Relaxed structures: P63mc ZnO(11-20) on Cmc21 Bi2SiO5(100)

1 cell of ZnO(11-20) on 1 of Bi2SiO5(100), with [0001] along [001]; the film is strained by +2.1% and −2.3% in the plane and +0.4% along its normal. The learned potential PET-MAD placed the film on the substrate, for up to three pairs of terminations. DFT then relaxed up to 6 Å on each side of the interface, with the rest of the substrate held and the rest of the film rigid, and the same atoms of each slab alone.

The interface (12 Bi, 58 O, 6 Si and 28 Zn atoms), relaxed in r2SCAN+rVV10:
104
Lattice="5.3101 0 0 0 5.467 0 0 0 57.6" pbc="T T F"
O 4.332 0.545 6.538
O 1.677 4.925 6.538
Bi 2.576 0.997 7.526
Bi 5.229 4.471 7.525
O 0.497 0.622 8.962
O 3.154 4.851 8.964
O 4.14 2.574 9.868
O 1.484 2.9 9.868
Si 0.269 1.761 10.08
Si 2.924 3.71 10.08
O 0.339 1.185 11.586
O 2.995 4.289 11.584
Bi 2.676 1.211 12.599
Bi 0.021 4.256 12.599
O 4.106 0.052 13.882
O 1.451 2.681 13.894
O 4.106 2.786 13.894
O 1.451 5.415 13.882
Bi 0.021 1.523 15.176
Bi 2.676 3.944 15.176
O 3.047 1.783 16.282
O 0.392 3.684 16.282
O 1.522 0.13 17.671
Si 2.939 0.979 17.671
Si 0.284 4.488 17.671
O 4.177 5.337 17.671
O 3.047 1.783 19.061
O 0.392 3.684 19.061
Bi 0.021 1.523 20.166
Bi 2.676 3.944 20.166
O 1.451 2.681 21.449
O 4.106 2.786 21.449
O 4.106 0.052 21.461
O 1.451 5.415 21.461
Bi 2.676 1.211 22.744
Bi 0.021 4.256 22.744
O 0.326 1.131 23.763
O 2.982 4.339 23.763
Si 0.255 1.754 25.248
Si 2.91 3.716 25.249
O 4.125 2.572 25.422
O 1.471 2.898 25.421
O 0.477 0.687 26.434
O 3.131 4.781 26.436
Bi 2.412 1.122 27.831
Bi 5.068 4.354 27.829
O 4.293 0.604 28.734
O 1.636 4.874 28.737
O 1.781 1.916 29.948
O 4.436 3.562 29.948
Zn 5.139 1.73 30.084
Zn 2.484 3.748 30.085
Zn 2.442 0.962 31.573
Zn 5.098 4.516 31.573
O 4.411 0.889 31.679
O 1.756 4.589 31.68
O 1.768 1.825 33.218
O 4.423 3.653 33.218
Zn 5.106 1.809 33.264
Zn 2.451 3.668 33.264
Zn 2.436 0.932 34.844
Zn 5.091 4.545 34.844
O 4.409 0.922 34.866
O 1.754 4.555 34.866
O 1.76 1.811 36.469
Zn 5.094 1.818 36.47
Zn 2.439 3.659 36.47
O 4.416 3.665 36.47
Zn 2.439 0.926 38.092
O 4.416 0.932 38.092
O 1.76 4.545 38.091
Zn 5.094 4.551 38.092
O 1.76 1.811 39.713
Zn 5.094 1.818 39.714
Zn 2.439 3.659 39.714
O 4.416 3.665 39.714
Zn 2.439 0.926 41.336
O 4.416 0.932 41.336
O 1.76 4.545 41.335
Zn 5.094 4.551 41.336
O 1.76 1.811 42.957
Zn 5.094 1.818 42.958
Zn 2.439 3.659 42.958
O 4.416 3.665 42.958
Zn 2.439 0.926 44.58
O 4.416 0.932 44.58
O 1.76 4.545 44.579
Zn 5.094 4.551 44.58
O 1.76 1.811 46.201
Zn 5.094 1.818 46.202
Zn 2.439 3.659 46.202
O 4.416 3.665 46.202
Zn 2.45 0.908 47.797
O 4.425 0.95 47.83
O 1.77 4.53 47.829
Zn 5.105 4.57 47.796
O 1.756 1.785 49.434
O 4.411 3.699 49.434
Zn 5.096 1.869 49.479
Zn 2.441 3.614 49.481
Zn 2.592 0.699 50.818
Zn 5.244 4.787 50.815
O 4.408 0.977 51.056
O 1.752 4.513 51.055

The strained slab of P63mc ZnO(11-20) alone (28 O and 28 Zn atoms), relaxed in r2SCAN+rVV10:
56
Lattice="5.3101 0 0 0 5.467 0 0 0 34.56" pbc="T T F"
O 1.739 1.777 6.752
O 4.394 3.706 6.751
Zn 5.231 2.05 6.995
Zn 2.577 3.432 6.995
Zn 2.421 0.879 8.326
Zn 5.077 4.602 8.326
O 4.392 0.965 8.374
O 1.738 4.517 8.377
O 1.751 1.794 9.978
Zn 5.084 1.837 10.012
Zn 2.43 3.64 10.013
O 4.407 3.686 9.976
Zn 2.423 0.921 11.602
O 4.4 0.933 11.61
O 1.745 4.544 11.611
Zn 5.076 4.554 11.602
O 1.749 1.81 13.222
Zn 5.082 1.816 13.222
Zn 2.428 3.658 13.222
O 4.405 3.664 13.223
Zn 2.428 0.925 14.844
O 4.405 0.931 14.845
O 1.749 4.544 14.844
Zn 5.082 4.55 14.844
O 1.749 1.81 16.466
Zn 5.082 1.816 16.466
Zn 2.428 3.658 16.466
O 4.405 3.664 16.467
Zn 2.428 0.925 18.088
O 4.405 0.931 18.089
O 1.749 4.544 18.088
Zn 5.082 4.55 18.088
O 1.749 1.81 19.71
Zn 5.082 1.816 19.71
Zn 2.428 3.658 19.71
O 4.405 3.664 19.711
Zn 2.428 0.925 21.332
O 4.405 0.931 21.333
O 1.749 4.544 21.332
Zn 5.082 4.55 21.332
O 1.749 1.81 22.954
Zn 5.082 1.816 22.955
Zn 2.428 3.658 22.954
O 4.405 3.664 22.955
Zn 5.094 4.569 24.549
Zn 2.439 0.907 24.55
O 4.414 0.949 24.583
O 1.759 4.528 24.581
O 1.745 1.783 26.186
Zn 5.085 1.868 26.232
Zn 2.43 3.613 26.234
O 4.399 3.698 26.187
Zn 2.581 0.698 27.57
Zn 5.233 4.786 27.568
O 4.397 0.976 27.809
O 1.741 4.511 27.808
